Relaxed surfaces of LaSeCdAs (P3m1)

Miller indices refer to the conventional cell with roughly a = 4.4 Å, c = 7.1 Å. A slab's termination, or an adsorbate's site, needn't be the most stable one. Unless it was free, the lattice is the bulk crystal's, which may come from another functional.

A (01-12) slab (6 As, 6 Cd, 6 La and 6 Se atoms), relaxed in r2SCAN+rVV10 with the first 8 atoms held:
24
Lattice="4.3899 0 0 0 10.2853 0 0 0 29.1815" pbc="T T F"
Se 2.195 7.626 12.94
La 0 5.631 13.248
Cd 0 1.922 13.556
As 2.195 3.523 13.681
Se 0 0.151 15.501
La 2.195 8.442 15.808
Cd 2.195 4.733 16.117
As 0 6.333 16.241
Se 2.195 1.993 7.827
La 0 0.125 8.215
As 2.195 8.272 8.464
Cd 0 7.006 9.073
Se 0 4.801 10.374
La 2.195 2.808 10.644
Cd 2.195 9.393 10.956
As 0 0.711 11.134
Se 2.195 2.972 18.061
La 0 0.952 18.359
Cd 0 7.449 18.765
As 2.195 9.109 18.812
La 2.195 3.91 20.827
Se 0 5.831 20.816
Cd 2.195 0.355 21.019
As 0 1.781 21.376

A (11-20) slab (7 As, 7 Cd, 7 La and 7 Se atoms), relaxed in r2SCAN+rVV10:
28
Lattice="6.9262 0 0 0 7.6035 0 0 0 28.8097" pbc="T T F"
Se 1.5 5.255 7.651
As 5.217 2.467 7.819
La 6.858 0.086 7.969
Cd 3.868 4.61 8.409
La 0.055 3.859 9.872
Se 1.599 1.289 9.97
Cd 4.27 1.316 10.023
As 5.201 6.356 10.023
La 0.076 0.027 12.225
As 5.288 2.566 12.215
Se 1.646 5.087 12.157
Cd 4.274 5.062 12.276
Se 1.666 1.276 14.405
Cd 4.304 1.329 14.405
La 0.124 3.829 14.405
As 5.28 6.376 14.405
Cd 4.274 5.062 16.534
La 0.076 0.027 16.584
As 5.288 2.566 16.594
Se 1.646 5.087 16.652
Se 1.599 1.289 18.84
Cd 4.27 1.316 18.787
As 5.201 6.356 18.786
La 0.055 3.859 18.938
Cd 3.868 4.61 20.401
La 6.858 0.086 20.841
As 5.217 2.467 20.991
Se 1.5 5.255 21.159

A (01-13) slab (7 As, 7 Cd, 7 La and 7 Se atoms), relaxed in r2SCAN+rVV10 with the first 9 atoms held:
28
Lattice="4.3899 0 0 -2.195 13.3437 0 0 0 29.1791" pbc="T T F"
La 0 6.507 12.452
As 2.195 4.521 13.281
Cd 0 2.926 13.466
Se 0 11.655 13.74
La 2.195 9.756 14.425
As 0 7.77 15.254
Cd 2.195 6.175 15.439
Se 0 1.561 15.713
La 0 13.006 16.398
Se 2.195 1.89 7.796
La 0 0.173 8.588
As 0 11.463 9.276
Se 0 5.303 9.851
Cd 2.195 10.36 10.111
La 2.195 3.436 10.288
As 0 1.353 11.318
Cd 0 13.129 11.439
Se 2.195 8.438 11.827
As 2.195 10.997 17.297
Cd 0 9.311 17.487
Se 2.195 4.897 17.752
La 0 3.009 18.312
Cd 2.195 12.798 19.186
As 2.195 0.943 19.352
Se 0 8.266 19.907
La 2.195 6.389 20.262
Cd 2.195 2.957 21.107
As 0 4.384 21.169

A (01-11) slab (5 As, 5 Cd, 5 La and 5 Se atoms), relaxed in r2SCAN+rVV10 with the first 7 atoms held:
20
Lattice="4.3899 0 0 -2.195 7.901 0 0 0 30.2363" pbc="T T F"
La 2.195 1.843 12.063
Se 0 3.829 12.418
Cd 0 0.063 14.485
As 2.195 1.537 15.122
La 0 3.672 15.396
Se 2.195 5.659 15.751
Cd 2.195 1.892 17.818
As 0 5.808 8.382
Cd 2.195 4.421 8.625
La 2.195 7.817 8.848
Se 2.195 1.891 8.913
Cd 0 6.121 11.156
As 2.195 7.597 11.736
As 0 3.335 18.397
La 2.195 5.433 18.801
Se 0.001 7.448 18.968
Cd 0.003 3.766 21.312
As 2.198 5.302 21.768
La 0.002 7.447 21.933
Se 0.003 1.398 22.402
